Relaxed structures from a DFT study of interstitial N at the (112)[1-10] symmetric tilt grain boundary in C11b WSi2

They can include metastable forms and reference structures, such as a clean host or a free molecule. Learned potentials proposed many of the starting structures, and made any amorphous part.

A periodic cell (NSi112W56), relaxed in r2SCAN with the first 20 atoms held:
169
Lattice="9.0838 0 0 4.5419 9.0292 0 0 0 28.2656" pbc="T T T"
W 1.135 0.499 0
W 5.677 0.499 0
W 5.677 5.014 0
W 10.219 5.014 0
Si 3.406 3.992 1.119
Si 7.948 3.992 1.119
Si 7.948 8.506 1.119
Si 12.49 8.506 1.119
Si 5.677 2.716 1.341
Si 10.219 2.716 1.341
Si 5.677 7.231 1.341
Si 10.219 7.231 1.341
Si 5.677 2.716 26.925
Si 10.219 2.716 26.925
Si 5.677 7.231 26.925
Si 10.219 7.231 26.925
Si 3.406 3.992 27.147
Si 7.948 3.992 27.147
Si 7.948 8.506 27.147
Si 12.49 8.506 27.147
W 3.406 1.677 2.213
W 7.947 1.677 2.213
W 3.406 6.192 2.213
W 7.947 6.192 2.213
Si 1.135 0.54 2.757
Si 5.677 0.54 2.758
Si 5.677 5.055 2.758
Si 10.218 5.055 2.758
Si 3.406 3.944 3.554
Si 7.947 3.944 3.554
Si 7.947 8.458 3.554
Si 12.489 8.458 3.554
W 5.676 2.808 4.098
W 10.218 2.808 4.098
W 5.676 7.323 4.099
W 10.218 7.323 4.098
Si 3.405 1.688 4.753
Si 7.947 1.688 4.753
Si 3.405 6.203 4.754
Si 7.947 6.203 4.754
Si 1.134 0.547 5.417
Si 5.676 0.548 5.415
Si 5.676 5.061 5.415
Si 10.218 5.062 5.415
W 3.404 3.951 6.105
W 7.947 3.951 6.105
W 7.948 8.465 6.106
W 12.487 8.465 6.106
Si 5.675 2.832 6.71
Si 10.217 2.831 6.705
Si 5.676 7.342 6.707
Si 10.217 7.346 6.71
Si 3.406 1.691 7.4
Si 7.944 1.691 7.4
Si 3.404 6.205 7.404
Si 7.946 6.205 7.405
W 1.133 0.572 8.028
W 5.675 0.579 8.031
W 5.675 5.089 8.024
W 10.217 5.088 8.035
Si 3.409 3.977 8.701
Si 7.941 3.976 8.701
Si 7.944 8.487 8.7
Si 12.489 8.487 8.7
Si 10.216 2.822 9.311
Si 5.675 2.834 9.363
Si 5.675 7.346 9.362
Si 10.216 7.349 9.357
W 3.379 1.726 10.037
W 7.97 1.726 10.037
W 3.397 6.221 10.039
W 7.952 6.221 10.039
Si 1.133 0.593 10.574
Si 5.674 0.581 10.565
Si 5.674 5.089 10.572
Si 10.216 5.082 10.572
Si 3.41 3.975 11.366
Si 7.939 3.975 11.366
Si 7.943 8.492 11.353
Si 12.489 8.492 11.354
W 5.674 2.843 11.904
W 5.674 7.337 11.898
W 10.216 7.39 11.888
W 10.216 2.839 12.077
Si 3.452 1.76 12.748
Si 7.895 1.76 12.748
Si 3.416 6.318 12.78
Si 7.933 6.318 12.78
Si 1.132 0.468 13.011
Si 5.673 0.536 13.016
Si 5.675 5.055 13.035
Si 10.216 5.197 13
N 10.216 3.028 14.133
W 3.198 3.978 14.132
W 8.148 3.978 14.132
W 7.912 8.549 14.132
W 12.518 8.549 14.132
Si 5.674 0.536 15.249
Si 5.675 5.054 15.229
Si 1.132 0.467 15.255
Si 10.216 5.196 15.265
Si 3.452 1.76 15.517
Si 7.896 1.76 15.517
Si 3.416 6.318 15.484
Si 7.933 6.319 15.485
W 10.216 2.838 16.188
W 5.674 2.843 16.361
W 5.674 7.337 16.366
W 10.216 7.39 16.377
Si 3.409 3.975 16.9
Si 7.939 3.975 16.9
Si 7.942 8.492 16.912
Si 12.489 8.492 16.912
Si 1.133 0.593 17.691
Si 5.674 0.581 17.7
Si 5.674 5.089 17.693
Si 10.216 5.082 17.694
W 3.379 1.726 18.228
W 7.97 1.726 18.228
W 3.397 6.221 18.226
W 7.952 6.22 18.227
Si 5.674 2.834 18.902
Si 5.675 7.345 18.904
Si 10.216 7.349 18.908
Si 10.216 2.822 18.954
Si 3.409 3.976 19.564
Si 7.941 3.976 19.564
Si 7.944 8.487 19.565
Si 12.489 8.487 19.565
W 1.133 0.571 20.237
W 5.675 0.579 20.234
W 5.675 5.089 20.241
W 10.217 5.087 20.23
Si 3.406 1.691 20.865
Si 7.944 1.691 20.866
Si 3.404 6.205 20.861
Si 7.946 6.205 20.861
Si 5.675 2.832 21.555
Si 10.217 2.831 21.561
Si 5.675 7.342 21.558
Si 10.217 7.346 21.555
W 3.404 3.951 22.161
W 7.947 3.951 22.16
W 7.948 8.465 22.159
W 12.487 8.465 22.159
Si 1.134 0.547 22.848
Si 5.676 0.548 22.85
Si 5.676 5.061 22.85
Si 10.218 5.062 22.85
Si 3.405 1.688 23.512
Si 7.947 1.688 23.512
Si 3.405 6.203 23.512
Si 7.947 6.203 23.512
W 5.676 2.808 24.167
W 10.218 2.808 24.168
W 5.676 7.323 24.167
W 10.218 7.323 24.167
Si 3.406 3.944 24.712
Si 7.947 3.944 24.712
Si 7.947 8.458 24.712
Si 12.489 8.458 24.712
Si 1.135 0.541 25.508
Si 5.677 0.541 25.508
Si 5.677 5.056 25.507
Si 10.218 5.056 25.507
W 3.406 1.677 26.053
W 7.947 1.677 26.053
W 3.406 6.192 26.053
W 7.947 6.192 26.053

A periodic cell (NSi112W56), relaxed in r2SCAN with the first 20 atoms held:
169
Lattice="9.0838 0 0 4.5419 9.0292 0 0 0 28.2656" pbc="T T T"
W 1.135 0.499 0
W 5.677 0.499 0
W 5.677 5.014 0
W 10.219 5.014 0
Si 3.406 3.992 1.119
Si 7.948 3.992 1.119
Si 7.948 8.506 1.119
Si 12.49 8.506 1.119
Si 5.677 2.716 1.341
Si 10.219 2.716 1.341
Si 5.677 7.231 1.341
Si 10.219 7.231 1.341
Si 5.677 2.716 26.925
Si 10.219 2.716 26.925
Si 5.677 7.231 26.925
Si 10.219 7.231 26.925
Si 3.406 3.992 27.147
Si 7.948 3.992 27.147
Si 7.948 8.506 27.147
Si 12.49 8.506 27.147
W 3.394 1.675 2.207
W 7.936 1.675 2.206
W 3.395 6.19 2.206
W 7.937 6.19 2.207
Si 1.123 0.535 2.754
Si 5.665 0.537 2.756
Si 5.665 5.051 2.755
Si 10.207 5.051 2.752
Si 3.389 3.939 3.548
Si 7.93 3.939 3.549
Si 7.931 8.454 3.549
Si 12.474 8.454 3.55
W 5.659 2.801 4.09
W 10.201 2.801 4.086
W 5.659 7.316 4.09
W 10.201 7.317 4.089
Si 3.386 1.679 4.749
Si 7.926 1.679 4.749
Si 3.385 6.194 4.748
Si 7.927 6.194 4.748
Si 1.112 0.537 5.407
Si 5.653 0.539 5.412
Si 5.653 5.053 5.413
Si 10.194 5.053 5.401
W 3.38 3.939 6.088
W 7.921 3.938 6.09
W 7.921 8.454 6.092
W 12.464 8.454 6.098
Si 5.648 2.816 6.707
Si 10.188 2.812 6.694
Si 5.648 7.328 6.704
Si 10.189 7.332 6.703
Si 3.377 1.675 7.4
Si 7.914 1.678 7.396
Si 3.378 6.194 7.4
Si 7.911 6.195 7.396
W 1.107 0.552 8.007
W 5.641 0.554 8.017
W 5.638 5.071 8.015
W 10.183 5.071 7.994
Si 3.357 3.951 8.668
Si 7.905 3.957 8.692
Si 7.914 8.468 8.694
Si 12.457 8.473 8.699
Si 10.177 2.794 9.32
Si 5.633 2.818 9.365
Si 5.639 7.328 9.357
Si 10.187 7.333 9.359
W 3.369 1.699 10.024
W 7.885 1.693 9.993
W 3.369 6.19 10.027
W 7.904 6.219 10.007
Si 10.125 5.082 10.501
Si 1.081 0.538 10.561
Si 5.64 0.564 10.58
Si 5.659 5.083 10.582
Si 3.408 3.967 11.245
Si 7.893 3.963 11.365
Si 7.931 8.48 11.371
Si 12.462 8.463 11.358
W 10.101 2.703 11.828
W 5.643 2.823 11.926
W 5.671 7.347 11.906
W 10.196 7.31 11.91
N 2.402 3.976 12.703
Si 3.414 1.739 12.84
Si 7.932 1.78 12.801
Si 7.893 6.313 12.795
Si 3.471 6.372 12.883
Si 1.133 0.528 13.008
Si 5.676 0.482 13.021
Si 5.637 5.03 13.024
Si 10.116 5.051 12.968
W 7.97 4.009 14.139
W 7.986 8.505 14.164
W 12.509 8.552 14.16
W 3.624 4.031 14.362
Si 10.319 5.046 15.237
Si 1.178 0.525 15.259
Si 5.706 0.527 15.272
Si 5.805 5.046 15.288
Si 3.447 1.781 15.518
Si 7.987 1.805 15.497
Si 3.464 6.322 15.522
Si 8.021 6.298 15.5
W 5.723 2.83 16.38
W 10.257 2.841 16.366
W 5.735 7.363 16.381
W 10.272 7.356 16.364
Si 3.452 3.984 16.947
Si 7.997 3.976 16.913
Si 7.993 8.488 16.918
Si 12.54 8.493 16.923
Si 1.175 0.576 17.703
Si 5.721 0.574 17.709
Si 5.718 5.094 17.717
Si 10.262 5.09 17.696
W 3.445 1.709 18.256
W 7.985 1.712 18.26
W 3.447 6.229 18.283
W 7.992 6.225 18.253
Si 5.714 2.83 18.921
Si 10.255 2.831 18.91
Si 5.717 7.349 18.917
Si 10.257 7.346 18.911
Si 3.441 3.972 19.58
Si 7.984 3.972 19.571
Si 7.983 8.484 19.574
Si 12.524 8.488 19.575
W 1.169 0.572 20.258
W 5.705 0.572 20.258
W 5.712 5.085 20.262
W 10.251 5.085 20.257
Si 3.435 1.691 20.871
Si 7.978 1.692 20.869
Si 3.436 6.21 20.872
Si 7.979 6.206 20.868
Si 5.704 2.829 21.563
Si 10.246 2.83 21.56
Si 5.704 7.344 21.563
Si 10.245 7.343 21.561
W 3.431 3.95 22.178
W 7.973 3.95 22.176
W 7.973 8.465 22.176
W 12.514 8.466 22.177
Si 5.699 0.55 22.856
Si 1.157 0.55 22.855
Si 5.7 5.064 22.857
Si 10.242 5.064 22.854
Si 3.426 1.689 23.517
Si 7.968 1.689 23.517
Si 3.426 6.203 23.518
Si 7.968 6.203 23.517
W 5.694 2.809 24.18
W 10.236 2.809 24.179
W 5.694 7.324 24.179
W 10.236 7.323 24.178
Si 3.422 3.945 24.717
Si 7.964 3.945 24.716
Si 7.964 8.46 24.717
Si 12.505 8.46 24.717
Si 1.147 0.541 25.509
Si 5.689 0.541 25.509
Si 5.689 5.056 25.51
Si 10.231 5.056 25.509
W 3.417 1.679 26.062
W 7.959 1.679 26.061
W 3.417 6.193 26.062
W 7.959 6.193 26.061

A periodic cell (NSi112W56), relaxed in r2SCAN with the first 20 atoms held:
169
Lattice="9.0838 0 0 4.5419 9.0292 0 0 0 28.2656" pbc="T T T"
W 1.135 0.499 0
W 5.677 0.499 0
W 5.677 5.014 0
W 10.219 5.014 0
Si 3.406 3.992 1.119
Si 7.948 3.992 1.119
Si 7.948 8.506 1.119
Si 12.49 8.506 1.119
Si 5.677 2.716 1.341
Si 10.219 2.716 1.341
Si 5.677 7.231 1.341
Si 10.219 7.231 1.341
Si 5.677 2.716 26.925
Si 10.219 2.716 26.925
Si 5.677 7.231 26.925
Si 10.219 7.231 26.925
Si 3.406 3.992 27.147
Si 7.948 3.992 27.147
Si 7.948 8.506 27.147
Si 12.49 8.506 27.147
W 3.396 1.673 2.205
W 7.938 1.673 2.205
W 3.397 6.188 2.206
W 7.939 6.188 2.206
Si 1.124 0.533 2.753
Si 5.667 0.533 2.753
Si 5.666 5.048 2.753
Si 10.209 5.048 2.753
Si 3.392 3.935 3.548
Si 7.933 3.935 3.547
Si 7.934 8.449 3.547
Si 12.475 8.448 3.55
W 5.662 2.796 4.086
W 10.203 2.796 4.085
W 5.66 7.311 4.087
W 10.205 7.312 4.088
Si 3.388 1.674 4.745
Si 7.93 1.673 4.745
Si 3.388 6.189 4.749
Si 7.93 6.189 4.746
Si 1.116 0.53 5.407
Si 5.656 0.531 5.407
Si 5.656 5.048 5.409
Si 10.198 5.048 5.407
W 3.383 3.932 6.088
W 7.925 3.932 6.087
W 7.924 8.444 6.086
W 12.468 8.444 6.097
Si 5.652 2.808 6.698
Si 10.193 2.807 6.693
Si 5.652 7.32 6.701
Si 10.194 7.323 6.702
Si 3.381 1.665 7.385
Si 7.921 1.667 7.388
Si 3.377 6.181 7.405
Si 7.918 6.184 7.395
W 1.109 0.544 8.008
W 5.648 0.541 8.005
W 5.64 5.066 8.01
W 10.194 5.064 8.007
Si 3.37 3.937 8.676
Si 7.908 3.949 8.679
Si 7.917 8.452 8.681
Si 12.458 8.454 8.695
Si 5.65 2.804 9.339
Si 10.17 2.8 9.313
Si 5.639 7.32 9.358
Si 10.188 7.319 9.36
W 3.371 1.679 9.988
W 7.901 1.662 9.972
W 7.909 6.21 10.001
W 3.363 6.161 10.072
Si 5.648 0.546 10.564
Si 1.1 0.555 10.565
Si 5.658 5.065 10.574
Si 10.173 5.06 10.557
Si 3.402 3.872 11.315
Si 7.889 3.972 11.3
Si 7.902 8.471 11.333
Si 12.458 8.454 11.35
W 10.013 2.826 11.83
W 5.71 2.799 11.886
W 5.649 7.326 11.9
W 10.173 7.348 11.905
Si 3.596 1.717 12.748
Si 7.918 1.806 12.815
Si 3.387 6.295 12.842
Si 7.875 6.34 12.806
N 2.627 3.193 12.875
Si 1.052 0.488 12.995
Si 5.752 0.49 13.025
Si 5.643 4.999 13.026
Si 9.975 5.091 12.987
W 12.497 8.536 14.142
W 7.932 8.589 14.124
W 7.949 4.031 14.154
W 3.602 4.077 14.402
Si 10.353 5.04 15.222
Si 5.695 0.549 15.277
Si 1.162 0.577 15.252
Si 5.819 5.091 15.288
Si 7.977 1.82 15.501
Si 3.478 6.342 15.538
Si 8.014 6.341 15.5
Si 3.463 1.808 15.572
W 5.721 2.866 16.381
W 10.247 2.858 16.383
W 5.736 7.397 16.374
W 10.267 7.374 16.359
Si 7.999 4.006 16.912
Si 7.993 8.512 16.924
Si 12.534 8.513 16.922
Si 3.445 4.014 16.969
Si 1.174 0.597 17.704
Si 5.72 0.594 17.713
Si 5.716 5.123 17.719
Si 10.255 5.111 17.695
W 3.445 1.731 18.259
W 7.981 1.732 18.255
W 7.991 6.249 18.254
W 3.447 6.254 18.284
Si 5.713 2.853 18.922
Si 10.251 2.852 18.917
Si 5.715 7.371 18.918
Si 10.254 7.365 18.911
Si 3.438 3.991 19.587
Si 7.981 3.992 19.573
Si 7.982 8.503 19.577
Si 12.523 8.507 19.578
W 1.168 0.59 20.258
W 5.705 0.589 20.259
W 5.71 5.103 20.262
W 10.25 5.102 20.257
Si 3.434 1.706 20.877
Si 7.977 1.707 20.87
Si 3.434 6.226 20.877
Si 7.978 6.222 20.87
Si 5.703 2.844 21.564
Si 10.245 2.844 21.562
Si 5.703 7.359 21.565
Si 10.244 7.358 21.563
W 3.43 3.963 22.18
W 7.972 3.963 22.176
W 7.972 8.477 22.177
W 12.514 8.479 22.178
Si 1.156 0.561 22.857
Si 5.699 0.561 22.857
Si 5.699 5.075 22.859
Si 10.24 5.075 22.856
Si 3.425 1.698 23.52
Si 7.967 1.698 23.519
Si 3.425 6.213 23.52
Si 7.967 6.212 23.518
W 5.693 2.817 24.18
W 10.235 2.817 24.179
W 5.693 7.331 24.179
W 10.235 7.331 24.178
Si 3.421 3.952 24.719
Si 7.963 3.952 24.717
Si 7.963 8.466 24.718
Si 12.505 8.467 24.718
Si 1.146 0.546 25.51
Si 5.688 0.545 25.51
Si 5.688 5.061 25.511
Si 10.23 5.061 25.51
W 3.416 1.682 26.062
W 7.958 1.682 26.062
W 3.416 6.196 26.063
W 7.958 6.196 26.062

A periodic cell (NSi112W56), relaxed in r2SCAN with the first 20 atoms held:
169
Lattice="9.0838 0 0 4.5419 9.0292 0 0 0 28.2656" pbc="T T T"
W 1.135 0.499 0
W 5.677 0.499 0
W 5.677 5.014 0
W 10.219 5.014 0
Si 3.406 3.992 1.119
Si 7.948 3.992 1.119
Si 7.948 8.506 1.119
Si 12.49 8.506 1.119
Si 5.677 2.716 1.341
Si 10.219 2.716 1.341
Si 5.677 7.231 1.341
Si 10.219 7.231 1.341
Si 5.677 2.716 26.925
Si 10.219 2.716 26.925
Si 5.677 7.231 26.925
Si 10.219 7.231 26.925
Si 3.406 3.992 27.147
Si 7.948 3.992 27.147
Si 7.948 8.506 27.147
Si 12.49 8.506 27.147
W 3.405 1.675 2.202
W 7.947 1.675 2.203
W 3.406 6.19 2.202
W 7.947 6.189 2.203
Si 1.135 0.535 2.753
Si 5.677 0.535 2.753
Si 5.677 5.05 2.753
Si 10.218 5.05 2.752
Si 3.405 3.937 3.546
Si 7.947 3.937 3.547
Si 7.947 8.451 3.547
Si 12.489 8.452 3.547
W 5.676 2.799 4.082
W 10.218 2.799 4.082
W 5.676 7.313 4.083
W 10.218 7.313 4.082
Si 3.405 1.676 4.743
Si 7.947 1.677 4.745
Si 3.405 6.191 4.744
Si 7.947 6.191 4.746
Si 1.133 0.535 5.406
Si 5.676 0.536 5.406
Si 5.676 5.05 5.407
Si 10.217 5.05 5.405
W 3.404 3.934 6.081
W 7.946 3.934 6.085
W 7.947 8.447 6.083
W 12.488 8.448 6.083
Si 5.676 2.812 6.7
Si 10.216 2.811 6.699
Si 5.675 7.325 6.699
Si 10.217 7.325 6.698
Si 3.404 1.669 7.384
Si 7.946 1.672 7.393
Si 3.404 6.19 7.387
Si 7.945 6.185 7.394
W 1.133 0.549 7.999
W 5.675 0.549 7.999
W 5.674 5.063 8.004
W 10.217 5.063 8.001
Si 3.404 3.947 8.673
Si 7.944 3.947 8.691
Si 7.945 8.456 8.681
Si 12.488 8.464 8.685
Si 5.675 2.808 9.346
Si 10.214 2.805 9.34
Si 5.675 7.319 9.348
Si 10.214 7.321 9.346
W 3.403 1.672 9.987
W 7.945 1.683 10
W 3.403 6.202 9.983
W 7.944 6.195 10
Si 1.132 0.542 10.553
Si 5.675 0.544 10.552
Si 5.675 5.065 10.576
Si 10.208 5.062 10.56
Si 3.404 3.944 11.272
Si 7.944 8.444 11.325
Si 12.485 8.461 11.34
Si 7.946 3.954 11.35
W 5.67 2.809 11.88
W 10.215 2.804 11.874
W 5.68 7.332 11.888
W 10.207 7.333 11.883
Si 3.398 1.684 12.684
Si 7.946 1.78 12.748
Si 3.407 6.271 12.706
Si 7.937 6.278 12.775
Si 1.123 0.495 12.995
Si 5.678 0.496 12.995
Si 10.238 5.007 13.018
Si 5.713 5.002 13.064
W 3.377 3.857 13.828
W 7.949 3.982 14.077
W 7.942 8.502 14.128
W 12.487 8.51 14.087
Si 1.142 0.523 15.244
Si 5.668 0.509 15.247
Si 5.448 5.009 15.316
Si 10.059 5.02 15.259
Si 3.404 1.825 15.448
Si 7.949 1.786 15.448
N 3.618 4.94 15.503
Si 7.887 6.294 15.469
Si 3.327 6.599 15.624
W 5.744 2.789 16.368
W 10.191 2.825 16.353
W 10.178 7.35 16.361
W 5.689 7.374 16.371
Si 7.939 3.982 16.894
Si 7.932 8.503 16.9
Si 3.398 3.997 17
Si 12.497 8.544 17.006
Si 1.144 0.586 17.698
Si 5.666 0.577 17.7
Si 5.677 5.095 17.719
Si 10.249 5.091 17.7
W 3.408 1.722 18.241
W 7.944 6.23 18.247
W 7.952 1.715 18.259
W 3.404 6.261 18.353
Si 5.684 2.834 18.915
Si 10.214 2.839 18.908
Si 5.685 7.361 18.922
Si 10.21 7.355 18.921
Si 3.411 3.983 19.598
Si 7.953 3.985 19.572
Si 7.948 8.497 19.57
Si 12.49 8.501 19.601
W 1.143 0.584 20.261
W 5.672 0.582 20.259
W 5.681 5.089 20.266
W 10.217 5.09 20.261
Si 3.406 1.698 20.871
Si 7.949 1.702 20.871
Si 3.406 6.223 20.893
Si 7.949 6.214 20.867
Si 5.679 2.835 21.564
Si 10.219 2.836 21.562
Si 5.68 7.352 21.567
Si 10.218 7.351 21.566
W 3.407 3.955 22.182
W 7.949 3.957 22.178
W 7.949 8.472 22.175
W 12.49 8.475 22.187
Si 1.136 0.557 22.858
Si 5.678 0.557 22.858
Si 5.678 5.069 22.861
Si 10.219 5.069 22.858
Si 3.407 1.693 23.519
Si 7.949 1.695 23.521
Si 3.407 6.207 23.526
Si 7.949 6.208 23.518
W 5.677 2.813 24.181
W 10.22 2.813 24.181
W 5.678 7.328 24.18
W 10.219 7.328 24.179
Si 3.406 3.948 24.721
Si 7.949 3.949 24.717
Si 7.949 8.464 24.718
Si 12.49 8.465 24.721
Si 1.136 0.544 25.511
Si 5.677 0.544 25.511
Si 5.678 5.058 25.512
Si 10.219 5.058 25.511
W 3.407 1.68 26.062
W 7.948 1.681 26.063
W 3.407 6.196 26.064
W 7.949 6.195 26.062

A periodic cell (NSi112W56), relaxed in r2SCAN with the first 20 atoms held:
169
Lattice="9.0838 0 0 4.5419 9.0292 0 0 0 28.2656" pbc="T T T"
W 1.135 0.499 0
W 5.677 0.499 0
W 5.677 5.014 0
W 10.219 5.014 0
Si 3.406 3.992 1.119
Si 7.948 3.992 1.119
Si 7.948 8.506 1.119
Si 12.49 8.506 1.119
Si 5.677 2.716 1.341
Si 10.219 2.716 1.341
Si 5.677 7.231 1.341
Si 10.219 7.231 1.341
Si 5.677 2.716 26.925
Si 10.219 2.716 26.925
Si 5.677 7.231 26.925
Si 10.219 7.231 26.925
Si 3.406 3.992 27.147
Si 7.948 3.992 27.147
Si 7.948 8.506 27.147
Si 12.49 8.506 27.147
W 3.406 1.677 2.213
W 7.948 1.677 2.213
W 3.406 6.192 2.213
W 7.948 6.192 2.212
Si 1.135 0.541 2.761
Si 5.677 0.541 2.762
Si 5.677 5.056 2.76
Si 10.219 5.056 2.762
Si 3.406 3.944 3.556
Si 7.948 3.944 3.557
Si 7.948 8.459 3.556
Si 12.489 8.459 3.556
W 5.677 2.808 4.099
W 10.218 2.808 4.099
W 5.677 7.323 4.099
W 10.219 7.323 4.101
Si 3.406 1.688 4.757
Si 7.947 1.688 4.757
Si 3.405 6.202 4.758
Si 7.948 6.202 4.757
Si 1.135 0.549 5.42
Si 5.676 0.548 5.421
Si 5.676 5.062 5.418
Si 10.218 5.062 5.422
W 3.405 3.95 6.106
W 7.947 3.951 6.106
W 7.948 8.466 6.107
W 12.488 8.466 6.109
Si 5.676 2.829 6.713
Si 10.218 2.829 6.714
Si 5.676 7.343 6.712
Si 10.217 7.343 6.717
Si 3.404 1.69 7.408
Si 7.947 1.692 7.406
Si 3.405 6.206 7.414
Si 7.946 6.207 7.41
W 1.133 0.573 8.027
W 5.676 0.573 8.037
W 5.675 5.085 8.024
W 10.219 5.086 8.032
Si 3.402 3.974 8.706
Si 7.944 3.974 8.71
Si 7.946 8.484 8.708
Si 12.489 8.485 8.707
Si 5.674 2.829 9.352
Si 10.215 2.827 9.357
Si 5.672 7.35 9.364
Si 10.222 7.342 9.381
W 3.393 1.722 10.041
W 7.952 1.719 10.037
W 3.403 6.222 10.04
W 7.951 6.229 10.025
Si 1.14 0.589 10.575
Si 5.674 0.574 10.578
Si 5.688 5.086 10.559
Si 10.174 5.079 10.577
Si 3.428 3.969 11.36
Si 7.94 3.989 11.387
Si 7.964 8.487 11.374
Si 12.49 8.494 11.357
W 5.674 2.825 11.895
W 10.229 7.326 11.939
W 5.701 7.375 11.898
W 10.182 2.823 11.962
Si 7.888 1.757 12.746
Si 3.422 1.813 12.802
Si 7.951 6.284 12.797
Si 3.542 6.37 12.799
Si 1.141 0.523 13.015
Si 5.656 0.514 13.013
Si 5.691 5.062 12.981
Si 10.615 5.055 12.967
W 7.657 3.93 14.132
N 9.693 4.003 14.132
W 3.659 4.1 14.132
W 7.943 8.534 14.132
W 12.496 8.54 14.132
Si 1.141 0.523 15.251
Si 5.657 0.514 15.252
Si 5.691 5.061 15.284
Si 10.615 5.054 15.297
Si 3.422 1.813 15.463
Si 7.888 1.758 15.519
Si 7.951 6.284 15.467
Si 3.542 6.37 15.466
W 10.183 2.822 16.303
W 10.229 7.325 16.325
W 5.674 2.825 16.37
W 5.701 7.375 16.367
Si 3.428 3.969 16.906
Si 7.939 3.988 16.878
Si 7.963 8.486 16.891
Si 12.49 8.493 16.909
Si 1.139 0.588 17.69
Si 5.673 0.574 17.687
Si 5.688 5.086 17.706
Si 10.173 5.079 17.688
W 3.392 1.722 18.224
W 7.952 1.718 18.229
W 3.403 6.222 18.225
W 7.95 6.229 18.24
Si 5.674 2.828 18.913
Si 10.214 2.827 18.909
Si 5.672 7.349 18.902
Si 10.222 7.341 18.884
Si 3.401 3.973 19.56
Si 7.943 3.974 19.555
Si 7.946 8.484 19.558
Si 12.489 8.484 19.559
W 1.133 0.573 20.238
W 5.675 0.573 20.229
W 5.674 5.085 20.241
W 10.218 5.085 20.234
Si 3.404 1.69 20.857
Si 7.946 1.691 20.86
Si 3.404 6.205 20.852
Si 7.946 6.206 20.855
Si 10.217 7.342 21.549
Si 5.676 2.829 21.552
Si 10.217 2.829 21.551
Si 5.676 7.342 21.553
W 3.405 3.95 22.16
W 7.947 3.951 22.16
W 7.947 8.466 22.158
W 12.487 8.465 22.157
Si 1.134 0.548 22.846
Si 5.676 0.547 22.844
Si 5.676 5.062 22.847
Si 10.218 5.062 22.844
Si 3.405 1.688 23.508
Si 7.947 1.688 23.508
Si 3.405 6.202 23.508
Si 7.947 6.202 23.509
W 5.676 2.808 24.167
W 10.218 2.808 24.167
W 5.676 7.323 24.166
W 10.218 7.323 24.165
Si 3.405 3.944 24.71
Si 7.948 3.944 24.709
Si 7.947 8.458 24.709
Si 12.489 8.458 24.709
Si 1.135 0.541 25.504
Si 5.677 0.541 25.504
Si 5.677 5.056 25.505
Si 10.219 5.056 25.503
W 3.406 1.677 26.053
W 7.948 1.677 26.053
W 3.406 6.192 26.053
W 7.948 6.192 26.053
